Relaxed point defects in Tm2Si9B36C (Cm)

Each is one defect in a periodic cell, named by the atoms that it adds and removes. Nearby atoms may have rearranged, and its site needn't be the most stable one. Unless it was free, the lattice is the bulk crystal's, which may come from another functional.

B in place of one C atom (B73CSi18Tm4, charge +1), loosely relaxed in r2SCAN:
96
Lattice="4.1016 5.0428 7.6877 -4.1016 5.0428 -7.6877 -8.3459 5.0428 7.6796" pbc="T T T"
B -4.662 5.915 -3.977
B -6.394 6.526 -3.851
B -3.745 7.128 -3.008
B -6.554 7.942 -2.854
B -5.36 6.626 -2.467
B -4.923 8.321 -2.291
Si -2.087 3.101 -1.879
Si -2.099 6.978 -1.871
Si -8.333 8.156 -1.884
Si -5.687 5.04 -1.221
B -4.228 9.171 -0.982
B -2.518 8.634 -0.683
Si -2.099 5.047 -0.545
Tm -0.006 2.515 0.011
Tm -6.226 7.569 -0.007
Tm -0.019 7.574 0.005
B -4.818 10.084 0.42
Si -4.149 5.039 0.563
B -3.747 8.615 0.629
Si -10.405 10.093 0.557
B -2.054 9.17 0.976
Si -0.51 5.04 1.207
Si -6.761 10.09 1.206
B -3.52 10.078 1.581
Si -4.131 3.107 1.881
Si -4.112 6.982 1.878
Si -10.355 8.144 1.869
B -1.335 1.796 2.339
B -7.551 6.828 2.304
B -1.31 8.276 2.338
B -0.842 3.514 2.526
B -0.822 6.565 2.52
B -7.073 8.528 2.465
B -7.082 11.647 2.48
B 0.327 2.222 2.903
B -5.891 7.211 2.856
B 0.346 7.864 2.901
B -2.48 3.033 3.041
B -2.463 7.039 3.037
B -8.693 8.058 3.005
Si -3.482 10.051 3.543
B -6.792 5.904 3.679
B -0.548 9.207 3.704
B -8.502 6.518 3.783
B -2.272 8.591 3.825
B -6.023 8.658 3.854
B -6.063 11.503 3.899
B 0.171 3.734 3.989
B -1.583 4.194 4.027
B -1.58 5.883 4.03
B 0.189 6.348 3.976
B -7.774 9.24 3.966
B -7.797 10.943 3.985
C 1.069 5.046 4.354
B -5.345 10.093 4.411
B -5.852 7.077 4.639
B 0.368 7.998 4.672
B -5.877 13.094 4.654
B -2.445 7.183 4.83
B -8.643 7.943 4.808
B -8.673 12.233 4.816
B -7.482 6.617 5.182
B -1.25 8.497 5.222
B -6.985 8.319 5.341
B -0.822 6.806 5.393
B -7.03 11.876 5.363
Si -4.215 6.97 5.809
B 1.239 5.037 5.967
B -4.826 10.1 6.035
Si -7.846 5.048 6.454
B -0.124 5.95 6.715
B -6.278 9.179 6.651
B -6.288 11.016 6.672
B 1.586 6.49 7.012
B -4.594 8.627 7.016
B -4.599 11.559 7.021
Si -4.241 5.045 7.14
B 2.632 5.046 7.216
B -3.538 10.091 7.24
Tm -2.124 7.561 7.688
B -6.904 10.087 8.063
B 0.354 6.509 8.328
B -5.848 8.632 8.306
B -5.845 11.559 8.31
B 2.045 5.956 8.676
B -4.16 9.18 8.659
B -4.156 11.005 8.661
B -5.598 10.101 9.243
Si -6.257 7 9.565
B -3.451 8.302 10.007
B -1.798 7.907 10.562
B -4.607 7.068 10.709
Si -5.667 10.086 11.2
B -2.694 9.225 11.37
B -4.428 8.619 11.494
B -3.401 8.519 12.888

B in place of one C atom (B73CSi18Tm4, charge +3), loosely relaxed in r2SCAN:
96
Lattice="4.1016 5.0428 7.6877 -4.1016 5.0428 -7.6877 -8.3459 5.0428 7.6796" pbc="T T T"
B -4.666 5.917 -3.98
B -6.375 6.536 -3.855
B -3.733 7.116 -3.008
B -6.544 7.946 -2.85
B -5.358 6.622 -2.469
B -4.911 8.316 -2.294
Si -2.102 3.101 -1.891
Si -2.071 6.947 -1.881
Si -8.305 8.143 -1.863
Si -5.702 5.041 -1.218
B -4.218 9.162 -0.997
B -2.505 8.62 -0.697
Si -2.086 5.017 -0.547
Tm -0.023 2.492 0.039
Tm -6.207 7.556 -0.013
Tm -0.038 7.563 0.038
B -4.813 10.075 0.399
Si -4.142 5.052 0.546
B -3.739 8.608 0.616
Si -10.389 10.095 0.557
B -2.053 9.167 0.961
Si -0.524 5.041 1.223
Si -6.738 10.061 1.198
B -3.501 10.068 1.543
Si -4.103 3.118 1.855
Si -4.122 6.978 1.872
Si -10.361 8.149 1.883
B -1.327 1.793 2.333
B -7.537 6.809 2.303
B -1.33 8.296 2.329
B -0.829 3.509 2.529
B -0.849 6.579 2.519
B -7.059 8.505 2.475
B -7.019 11.618 2.468
B 0.337 2.211 2.909
B -5.882 7.181 2.869
B 0.326 7.876 2.901
B -2.474 3.042 3.032
B -2.492 7.058 3.037
B -8.691 8.04 2.999
B -8.652 12.067 3.022
Si -3.625 10.215 3.482
B -6.782 5.871 3.675
B -0.572 9.228 3.695
B -8.476 6.507 3.762
B -2.302 8.6 3.816
B -6.055 8.592 3.891
B -5.947 11.515 3.851
B 0.172 3.724 3.986
B -1.579 4.2 4.032
B -1.602 5.892 4.029
B 0.171 6.366 3.967
B -7.759 9.198 3.978
B -7.714 10.885 3.988
C 1.066 5.062 4.336
B -5.348 9.955 4.52
B -5.86 7.031 4.662
B 0.34 8.017 4.672
B -5.822 13.075 4.653
B -2.476 7.196 4.83
B -8.664 7.909 4.808
B -8.609 12.178 4.827
B -7.504 6.566 5.187
B -1.288 8.517 5.217
B -0.844 6.817 5.386
B -7.01 8.269 5.38
B -6.953 11.824 5.372
Si -4.233 6.947 5.833
B 1.246 5.034 5.964
B -4.874 10.062 6.116
Si -7.828 5.009 6.462
B -0.128 5.947 6.696
B -6.308 9.14 6.715
B -6.287 10.992 6.718
B 1.593 6.479 6.994
B -4.6 11.539 7.039
B -4.603 8.594 7.057
Si -4.235 5.022 7.151
B 2.642 5.032 7.204
B -3.539 10.067 7.255
Tm -2.113 7.547 7.673
B -6.912 10.079 8.119
B 0.362 6.514 8.311
B -5.837 11.558 8.341
B -5.847 8.615 8.373
B 2.054 5.951 8.664
B -4.138 9.163 8.686
B -4.139 10.994 8.674
B -5.564 10.101 9.247
Si -6.238 6.962 9.601
B -3.421 8.278 10.014
B -1.759 7.911 10.547
Si -5.658 10.021 11.244
B -2.668 9.201 11.374
B -4.38 8.565 11.508
B -3.35 8.479 12.896

B in place of one C atom (B73CSi18Tm4, charge +5), loosely relaxed in r2SCAN:
96
Lattice="4.1016 5.0428 7.6877 -4.1016 5.0428 -7.6877 -8.3459 5.0428 7.6796" pbc="T T T"
B -4.621 5.911 -4
B -6.269 6.547 -3.907
B -3.729 7.124 -3.013
B -6.57 7.907 -2.862
B -5.351 6.594 -2.471
B -4.93 8.305 -2.289
Si -2.089 3.116 -1.88
Si -2.072 6.974 -1.892
Si -8.327 8.171 -1.899
Si -5.674 5.048 -1.212
B -4.228 9.17 -0.959
B -2.505 8.629 -0.681
Si -2.058 5.054 -0.559
Tm -6.196 7.565 -0.013
Tm -0.041 2.478 0.056
Si -4.092 5.036 0.524
B -4.814 10.081 0.459
Si -10.446 10.094 0.578
B -3.729 8.606 0.661
B -2.022 9.171 0.971
Si -0.516 5.047 1.197
Si -6.759 10.112 1.179
B -3.433 10.072 1.552
Si -4.107 3.144 1.882
Si -4.111 6.955 1.858
Si -10.355 8.131 1.874
B -1.3 1.788 2.317
B -7.554 6.815 2.294
B -1.296 8.299 2.316
B -7.077 8.524 2.418
B -0.837 3.519 2.518
B -0.834 6.574 2.514
B -7.035 11.654 2.452
B -5.895 7.168 2.804
B 0.355 2.237 2.898
B 0.347 7.859 2.902
B -2.481 3.02 3.023
B -2.483 7.07 3.016
B -8.687 8.073 3
B -6.815 5.881 3.649
B -0.54 9.227 3.681
B -8.503 6.513 3.794
B -6.008 8.636 3.754
B -2.22 8.609 3.772
B -5.98 11.544 3.834
B -7.741 9.249 3.937
Si -4.464 10.124 3.917
B 0.162 3.733 3.99
B -1.6 4.191 4.025
B -1.606 5.893 4.025
B 0.168 6.357 3.984
B -7.71 10.934 3.967
C 1.047 5.051 4.368
B -5.835 7.046 4.589
B -5.836 13.107 4.622
B 0.353 8.014 4.676
B -2.46 7.221 4.802
B -8.648 7.956 4.792
B -8.623 12.214 4.803
B -7.462 6.621 5.184
B -1.276 8.538 5.214
B -6.983 8.341 5.3
B -5.225 8.64 5.299
B -6.959 11.853 5.324
B -0.845 6.829 5.404
Si -4.148 6.886 5.794
B 1.234 5.043 5.98
B -4.754 10.159 6.049
Si -7.832 5.042 6.434
B -6.267 9.216 6.639
B -6.258 11.027 6.648
B -0.13 5.959 6.737
B 1.589 6.498 7.017
B -4.556 8.632 7.011
B -4.578 11.585 7.03
Si -4.29 5.007 7.189
B 2.643 5.048 7.198
B -3.502 10.099 7.271
Tm -8.357 12.603 7.655
Tm -2.005 7.628 7.771
B -6.907 10.098 8.057
B -5.84 8.613 8.28
B -5.848 11.557 8.296
B 0.373 6.518 8.364
B 2.073 5.95 8.68
B -4.15 9.184 8.681
B -4.152 10.996 8.665
B -5.607 10.078 9.24
Si -6.23 6.996 9.565
B -3.44 8.302 9.999
B -1.78 7.949 10.527
B -4.564 7.051 10.698
Si -5.677 10.076 11.207
B -2.687 9.225 11.358
B -4.408 8.608 11.487
B -3.364 8.505 12.874

B in place of one C atom (B73CSi18Tm4, charge -1), loosely relaxed in r2SCAN:
96
Lattice="4.1016 5.0428 7.6877 -4.1016 5.0428 -7.6877 -8.3459 5.0428 7.6796" pbc="T T T"
B -4.626 5.912 -3.993
B -6.343 6.493 -3.904
B -3.732 7.118 -3.011
B -6.543 7.905 -2.871
B -5.353 6.608 -2.486
B -4.92 8.305 -2.292
Si -2.097 3.084 -1.875
Si -2.091 6.968 -1.863
Si -8.326 8.11 -1.884
Si -5.711 5.026 -1.227
B -4.222 9.159 -0.981
B -2.505 8.623 -0.693
Si -2.108 5.022 -0.532
Tm -6.245 7.547 0.022
B -4.784 10.073 0.433
Si -4.167 5.043 0.563
B -3.722 8.615 0.629
Si -10.388 10.076 0.558
B -2.016 9.161 0.946
Si -0.517 5.032 1.217
Si -6.73 10.076 1.234
B -3.435 10.076 1.566
Si -4.122 3.081 1.882
Si -4.121 6.992 1.891
Si -10.346 8.123 1.876
B -1.29 1.795 2.319
B -7.554 6.819 2.329
B -1.282 8.267 2.322
B -0.823 3.508 2.524
B -0.818 6.557 2.521
B -7.066 8.525 2.517
B -7.061 11.622 2.512
B 0.358 2.223 2.905
B -5.899 7.228 2.895
B 0.361 7.845 2.904
B -2.454 3.01 3.028
B -2.452 7.048 3.032
B -8.694 8.055 3.033
Si -3.475 10.073 3.492
B -6.792 5.898 3.698
B -0.522 9.198 3.692
B -8.512 6.497 3.806
B -2.251 8.613 3.791
B -6.042 8.711 3.946
B -6.03 11.433 3.937
B 0.179 3.728 3.989
B -1.579 4.181 4.025
B -1.582 5.879 4.029
B 0.19 6.337 3.979
B -7.797 9.22 4.013
B -7.8 10.921 4.016
B -5.138 10.078 4.341
C 1.069 5.035 4.357
B -5.875 7.093 4.667
B 0.369 7.988 4.672
B -5.876 13.055 4.663
B -2.445 7.198 4.817
B -8.668 7.919 4.82
B -8.671 12.223 4.82
B -7.491 6.607 5.205
B -1.251 8.495 5.207
B -0.827 6.801 5.393
B -7.034 8.299 5.385
B -7.041 11.848 5.383
Si -4.22 6.979 5.811
B 1.244 5.028 5.959
B -4.931 10.069 6.001
Si -7.84 5.027 6.45
B -0.12 5.941 6.715
B -6.333 9.156 6.701
B -6.332 10.983 6.709
B 1.597 6.479 6.997
B -4.628 8.622 7.022
B -4.627 11.518 7.025
Si -4.21 5.026 7.14
B 2.649 5.032 7.188
B -3.579 10.072 7.234
Tm -8.323 7.554 7.67
Tm -2.142 7.558 7.711
Tm -8.329 12.585 7.672
B -6.921 10.071 8.106
B 0.382 6.494 8.318
B -5.862 8.612 8.321
B -5.86 11.535 8.323
B 2.087 5.948 8.642
B -4.168 9.163 8.666
B -4.167 10.985 8.676
B -5.609 10.074 9.271
Si -6.239 6.993 9.577
B -3.442 8.283 10.02
B -1.793 7.878 10.581
B -4.592 7.044 10.725
Si -5.655 10.071 11.209
B -2.686 9.208 11.382
B -4.42 8.606 11.501
B -3.392 8.494 12.898

B in place of one C atom (B73CSi18Tm4, charge +4, atomic moments summing to 0.6 μB), loosely relaxed in r2SCAN:
96
Lattice="4.1016 5.0428 7.6877 -4.1016 5.0428 -7.6877 -8.3459 5.0428 7.6796" pbc="T T T"
B -4.652 5.909 -3.979
B -6.369 6.479 -3.845
B -3.737 7.122 -3.011
B -6.559 7.915 -2.843
B -5.356 6.608 -2.462
B -4.923 8.311 -2.292
Si -2.081 3.109 -1.87
Si -2.071 6.975 -1.895
Si -8.32 8.184 -1.886
Si -5.672 5.049 -1.209
B -4.226 9.169 -0.977
B -2.51 8.629 -0.682
Si -2.059 5.047 -0.578
Tm -6.191 7.578 -0.026
Tm -0.025 7.567 -0.016
Tm -0.057 2.46 0.081
B -4.824 10.071 0.43
Si -4.089 5.029 0.532
B -3.744 8.605 0.639
Si -10.449 10.093 0.579
B -2.055 9.169 0.979
Si -0.522 5.035 1.201
Si -6.765 10.106 1.165
B -3.516 10.04 1.615
Si -4.107 3.129 1.891
Si -4.114 6.957 1.853
Si -10.35 8.133 1.871
B -7.553 6.817 2.294
B -1.3 8.3 2.315
B -1.343 1.766 2.355
B -7.074 8.526 2.414
B -0.857 3.501 2.527
B -0.833 6.575 2.513
B -7.026 11.653 2.45
B -5.894 7.163 2.802
B 0.33 2.223 2.903
B 0.349 7.864 2.898
B -2.483 7.073 3.016
B -8.682 8.075 3.002
B -2.494 2.996 3.055
B -6.812 5.882 3.65
B -6.003 8.636 3.742
B -0.533 9.229 3.687
B -8.496 6.517 3.796
B -2.211 8.615 3.778
Si -4.323 10.185 3.812
B -5.952 11.543 3.825
B -7.732 9.249 3.933
B 0.16 3.735 3.988
B -1.603 4.188 4.03
B -1.603 5.893 4.023
B 0.175 6.358 3.976
B -7.693 10.932 3.965
C 1.053 5.052 4.358
B -5.828 7.055 4.582
B -5.828 13.107 4.621
B 0.363 8.011 4.672
B -2.453 7.223 4.803
B -8.636 7.96 4.796
B -8.613 12.208 4.804
B -7.45 6.629 5.187
B -1.265 8.535 5.217
B -5.157 8.748 5.206
B -6.957 8.349 5.29
B -6.945 11.849 5.321
B -0.839 6.826 5.396
Si -4.154 6.92 5.791
B 1.231 5.043 5.971
B -4.756 10.163 6.063
Si -7.834 5.04 6.439
B -6.251 9.22 6.628
B -0.133 5.955 6.729
B -6.255 11.028 6.653
B 1.581 6.49 7.031
B -4.552 8.641 7.011
B -4.576 11.591 7.032
Si -4.299 5.024 7.174
B 2.63 5.047 7.215
B -3.499 10.102 7.28
Tm -2.012 7.616 7.76
B -6.906 10.094 8.054
B -5.838 8.613 8.275
B -5.848 11.559 8.297
B 0.351 6.494 8.366
B 2.032 5.931 8.705
B -4.148 9.185 8.684
B -4.15 10.999 8.668
B -5.604 10.08 9.238
Si -6.236 6.996 9.572
B -3.44 8.302 10.001
B -1.781 7.953 10.526
B -4.558 7.047 10.7
Si -5.668 10.074 11.206
B -2.687 9.225 11.359
B -4.404 8.604 11.491
B -3.358 8.501 12.876

C in place of one Tm atom (B72C3Si18Tm3, charge -1), loosely relaxed in r2SCAN:
96
Lattice="4.1016 5.0428 7.6877 -4.1016 5.0428 -7.6877 -8.3459 5.0428 7.6796" pbc="T T T"
B -4.641 5.923 -3.962
B -6.364 6.504 -3.862
B -3.747 7.127 -2.98
B -6.542 7.922 -2.839
B -5.36 6.617 -2.452
B -4.921 8.311 -2.262
C -2.12 2.983 -1.889
Si -8.32 8.123 -1.857
Si -2.114 6.878 -1.84
Si -5.709 5.032 -1.212
B -4.21 9.163 -0.959
B -2.502 8.625 -0.652
Si -2.106 4.725 -0.64
Tm -6.218 7.568 -0.036
B -4.776 10.097 0.442
Si -4.151 5.013 0.562
Si -10.397 10.099 0.61
B -3.719 8.643 0.656
B -2.012 9.215 0.973
Si -0.49 4.923 1.16
Si -6.74 10.072 1.241
B -3.442 10.123 1.578
Si -4.104 3.083 1.907
Si -4.101 7.012 1.909
Si -10.336 8.127 1.872
B -1.296 1.795 2.332
B -7.533 6.823 2.357
B -1.264 8.289 2.365
B -0.812 3.504 2.546
B -0.82 6.54 2.494
B -7.056 11.592 2.55
B -7.081 8.55 2.567
B 0.354 2.221 2.939
B -5.898 7.26 2.942
B 0.381 7.823 2.937
B -2.437 3.015 3.05
B -8.703 12.076 3.046
B -2.429 7.058 3.056
B -8.696 8.017 3.075
Si -3.51 10.075 3.533
B -6.795 5.908 3.746
B -8.519 6.476 3.844
B -2.244 8.618 3.848
B -0.492 9.2 3.755
B 0.177 3.716 4.008
B -1.565 4.182 4.043
B -1.56 5.879 4.037
B 0.215 6.318 3.979
B -6.069 8.76 4.045
B -6.03 11.364 4.002
B -7.842 9.194 4.114
B -7.809 10.935 4.06
Si -10.076 9.55 4.347
C 1.08 5.015 4.364
C -5.149 10.057 4.376
B -5.902 7.118 4.736
B -5.868 13.025 4.7
B -2.42 7.191 4.847
B 0.484 7.937 4.768
B -8.782 7.829 4.942
B -8.672 12.23 4.858
B -7.506 6.582 5.274
B -1.201 8.489 5.253
B -7.483 13.54 5.265
B -0.8 6.786 5.408
B -7.045 11.835 5.423
B -7.082 8.293 5.481
Si -4.214 6.97 5.847
B 1.263 5.022 5.962
B -4.972 10.059 5.992
Si -7.844 5.063 6.53
B -0.098 5.946 6.714
B -6.348 9.146 6.739
B -6.329 10.97 6.741
B 1.623 6.549 6.894
B -4.633 8.619 7.029
B -4.611 11.516 7.022
Si -4.241 5.011 7.175
B 2.654 5.057 7.188
B -3.565 10.068 7.22
Tm -2.12 7.574 7.733
Tm -8.327 12.602 7.706
B -6.902 10.061 8.136
B 0.415 6.54 8.295
B -5.846 8.601 8.35
B -5.828 11.518 8.342
B 2.108 6.015 8.645
B -4.15 9.16 8.669
B -4.139 10.988 8.676
B -5.576 10.069 9.281
Si -6.283 7.014 9.574
B -3.425 8.261 10.051
B -1.774 7.843 10.615
Si -5.647 10.045 11.221
B -2.675 9.192 11.422
B -4.405 8.593 11.532

C in place of one Tm atom (B72C3Si18Tm3, charge -3), loosely relaxed in r2SCAN:
96
Lattice="4.1016 5.0428 7.6877 -4.1016 5.0428 -7.6877 -8.3459 5.0428 7.6796" pbc="T T T"
B -4.68 5.914 -4.005
B -6.381 6.509 -3.882
B -3.749 7.1 -2.982
B -6.547 7.924 -2.855
Si -2.267 3.981 -2.779
B -5.367 6.616 -2.472
B -4.922 8.316 -2.282
Si -8.319 8.134 -1.858
Si -2.111 6.82 -1.841
C -1.551 2.935 -1.37
Si -5.696 5.025 -1.241
B -4.213 9.209 -1.006
B -2.514 8.651 -0.713
Si -1.907 4.729 -0.502
Tm -0.094 7.504 -0.036
Tm -6.243 7.591 -0.022
B -4.781 10.136 0.391
Si -4.081 4.982 0.487
B -3.753 8.658 0.6
Si -10.388 10.075 0.632
B -2.07 9.194 0.925
Si -0.42 4.946 1.24
Si -6.728 10.088 1.255
B -3.47 10.131 1.539
Si -4.141 6.972 1.83
Si -4.104 3.098 1.887
Si -10.35 8.128 1.892
B -1.303 1.795 2.319
B -1.383 8.255 2.261
B -0.866 6.532 2.45
B -7.545 6.847 2.389
B -0.799 3.493 2.545
B -7.08 8.551 2.595
B -7.047 11.6 2.562
B 0.261 7.85 2.809
B 0.358 2.207 2.932
B -5.886 7.243 2.923
B -2.438 3.019 3.032
B -2.497 7.014 2.988
B -8.722 8.04 3.149
B -8.697 12.066 3.063
Si -3.546 10.095 3.488
B -0.669 9.197 3.598
B -2.363 8.586 3.742
B -6.781 5.911 3.753
B 0.161 6.35 3.923
B -8.502 6.507 3.916
B 0.183 3.718 4.003
B -1.569 4.177 4.027
B -1.594 5.872 3.999
B -6.04 8.754 4.033
B -6.031 11.375 4.01
B -7.794 9.203 4.135
B -7.791 10.907 4.072
C 1.07 5.055 4.327
C -5.138 10.077 4.379
B 0.239 8.03 4.536
B -5.842 7.11 4.712
B -5.867 13.032 4.706
B -2.47 7.178 4.792
B -8.668 12.204 4.858
B -8.641 7.865 5.124
B -1.324 8.506 5.137
B -7.43 6.575 5.29
B -0.822 6.836 5.341
B -7.485 13.534 5.276
B -7.035 11.834 5.425
B -6.982 8.297 5.475
B 1.272 5.089 5.937
Si -4.197 6.972 5.85
B -4.945 10.075 5.997
Si -7.818 5.058 6.551
B -0.072 6.02 6.672
B -6.296 9.15 6.746
B -6.309 10.975 6.747
B 1.769 6.612 6.946
B -4.594 8.634 7.04
B -4.6 11.53 7.035
Si -4.231 5.036 7.196
B 2.66 5.047 7.189
B -3.536 10.092 7.239
Tm -2.077 7.584 7.708
B -6.863 10.069 8.149
B 0.435 6.558 8.274
B -5.815 8.61 8.362
B -5.82 11.54 8.35
B 2.101 5.986 8.653
B -4.121 9.174 8.682
B -4.122 11.009 8.696
B -5.542 10.086 9.296
Si -6.26 7.015 9.574
B -3.416 8.264 10.063
B -1.766 7.851 10.623
Si -5.623 10.074 11.238
B -2.676 9.193 11.432
B -4.408 8.587 11.547

C in place of one Tm atom (B72C3Si18Tm3, charge -2, atomic moments summing to 0.6 μB), loosely relaxed in r2SCAN:
96
Lattice="4.1016 5.0428 7.6877 -4.1016 5.0428 -7.6877 -8.3459 5.0428 7.6796" pbc="T T T"
B -4.673 5.921 -4.002
B -6.378 6.512 -3.88
B -3.747 7.107 -2.99
B -6.545 7.927 -2.853
Si -2.183 4.043 -2.836
B -5.365 6.62 -2.471
B -4.921 8.318 -2.281
Si -8.319 8.14 -1.855
Si -2.106 6.857 -1.848
C -1.647 2.914 -1.434
Si -5.7 5.029 -1.239
B -4.216 9.203 -0.999
B -2.519 8.64 -0.698
Si -1.97 4.744 -0.512
Tm -0.025 7.539 -0.016
Tm -6.243 7.599 -0.024
B -4.783 10.13 0.4
Si -4.119 4.986 0.514
B -3.752 8.655 0.61
Si -10.383 10.079 0.63
B -2.062 9.195 0.932
Si -0.42 4.941 1.22
Si -6.737 10.079 1.253
B -3.466 10.128 1.546
Si -4.142 6.985 1.845
Si -4.107 3.086 1.899
Si -10.337 8.129 1.88
B -1.303 1.797 2.317
B -1.368 8.26 2.27
B -0.863 6.531 2.449
B -7.547 6.839 2.391
B -0.802 3.497 2.541
B -7.086 8.553 2.596
B -7.049 11.597 2.561
B 0.28 7.844 2.804
B 0.359 2.212 2.926
B -5.893 7.252 2.935
B -2.438 3.021 3.034
B -2.485 7.021 2.999
B -8.725 8.035 3.146
B -8.699 12.064 3.061
Si -3.541 10.096 3.496
B -0.647 9.207 3.611
B -6.783 5.91 3.754
B -2.344 8.592 3.757
B 0.177 6.341 3.925
B -8.501 6.493 3.906
B 0.184 3.719 3.999
B -1.566 4.18 4.028
B -1.584 5.876 4.006
B -6.045 8.757 4.037
B -6.03 11.372 4.01
B -7.803 9.208 4.137
B -7.794 10.912 4.073
C 1.074 5.048 4.332
C -5.139 10.071 4.379
B 0.263 8.02 4.531
B -5.856 7.113 4.723
B -5.864 13.03 4.705
B -2.457 7.183 4.802
B -8.665 12.208 4.859
B -8.66 7.853 5.08
B -1.302 8.511 5.154
B -7.441 6.574 5.294
B -7.481 13.535 5.274
B -0.808 6.832 5.353
B -7.033 11.836 5.426
B -7.001 8.3 5.478
B 1.27 5.073 5.94
Si -4.198 6.968 5.852
B -4.947 10.071 5.995
Si -7.821 5.056 6.551
B -0.074 6.009 6.679
B -6.304 9.151 6.745
B -6.307 10.975 6.745
B 1.736 6.587 6.944
B -4.6 8.631 7.038
B -4.597 11.528 7.03
Si -4.228 5.029 7.188
B 2.659 5.04 7.189
B -3.539 10.086 7.235
Tm -2.102 7.577 7.729
B -6.864 10.068 8.144
B 0.429 6.552 8.281
B -5.817 11.535 8.346
B -5.817 8.607 8.359
B 2.101 5.986 8.653
B -4.125 9.171 8.68
B -4.123 11.006 8.693
B -5.546 10.082 9.292
Si -6.261 7.01 9.569
B -3.418 8.262 10.063
B -1.768 7.846 10.623
Si -5.625 10.065 11.234
B -2.674 9.192 11.43
B -4.406 8.586 11.545

C in place of one Tm atom (B72C3Si18Tm3, charge -4, atomic moments summing to 0.5 μB), loosely relaxed in r2SCAN:
96
Lattice="4.1016 5.0428 7.6877 -4.1016 5.0428 -7.6877 -8.3459 5.0428 7.6796" pbc="T T T"
B -4.647 5.927 -3.971
B -6.365 6.514 -3.855
B -3.724 7.113 -2.976
B -6.534 7.937 -2.842
B -5.348 6.627 -2.456
Si -1.995 3.466 -2.319
B -4.903 8.318 -2.266
Si -8.318 8.136 -1.868
Si -2.104 6.86 -1.809
Si -5.701 5.039 -1.235
B -4.203 9.182 -0.97
B -2.49 8.656 -0.683
C -2.118 3.023 -0.59
Si -2.13 4.804 -0.364
Tm -0.104 7.538 -0.015
Tm -6.177 7.569 -0.006
B -4.803 10.06 0.433
Si -4.217 5.032 0.585
B -3.739 8.587 0.626
Si -10.414 10.121 0.568
B -2.053 9.16 0.975
Si -0.445 4.974 1.232
Si -6.736 10.093 1.19
B -3.496 10.014 1.609
Si -10.328 8.144 1.806
Si -4.113 3.069 1.912
Si -4.104 6.976 1.89
B -7.48 6.833 2.269
B -1.314 8.26 2.32
B -1.308 1.783 2.357
B -0.802 6.547 2.498
B -6.99 8.547 2.461
B -7.04 11.619 2.511
B -0.791 3.51 2.551
B 0.342 7.862 2.85
B 0.366 2.22 2.934
B -5.841 7.263 2.884
B -8.617 8.059 2.925
B -2.426 3.023 3.046
B -2.435 7.03 3.034
Si -3.513 10.076 3.538
B -6.764 5.922 3.68
B -8.465 6.511 3.728
B -0.562 9.212 3.664
B -2.279 8.603 3.807
B -7.744 9.229 3.943
B 0.204 3.73 4.019
B -1.543 4.186 4.045
B -1.541 5.887 4.041
B 0.215 6.361 3.971
B -6.023 8.771 3.958
B -7.794 10.926 3.994
B -6.033 11.392 3.972
C -5.138 10.088 4.346
C 1.11 5.066 4.373
B 0.379 8.044 4.589
B -5.867 7.133 4.665
B -8.623 7.946 4.669
B -5.877 13.044 4.683
B -2.418 7.194 4.832
B -8.682 12.211 4.815
B -7.503 6.628 5.174
B -1.232 8.508 5.193
B -0.774 6.832 5.402
B -7.036 8.324 5.358
B -7.053 11.845 5.383
Si -4.208 6.983 5.821
B 1.278 5.096 6.001
B -4.982 10.072 5.954
Si -7.872 5.117 6.498
B -6.357 9.157 6.675
B -6.339 10.979 6.697
B -0.087 5.968 6.753
B -4.641 8.629 6.985
B -4.616 11.522 6.98
Si -4.256 5.042 7.136
B 2.635 5.063 7.24
B 1.615 6.601 7.217
B -3.571 10.072 7.171
Tm -2.057 7.575 7.691
B -6.902 10.076 8.094
B -5.857 8.613 8.301
B -5.835 11.538 8.29
B 0.332 6.436 8.413
B -4.151 9.171 8.624
B -4.128 10.99 8.616
B 2.06 5.903 8.767
B -5.577 10.082 9.235
Si -6.273 7.029 9.533
B -3.422 8.279 10.016
B -1.768 7.863 10.607
B -4.598 7.045 10.696
Si -5.627 10.085 11.181
B -2.676 9.204 11.392
B -4.41 8.603 11.497
B -3.403 8.513 12.927
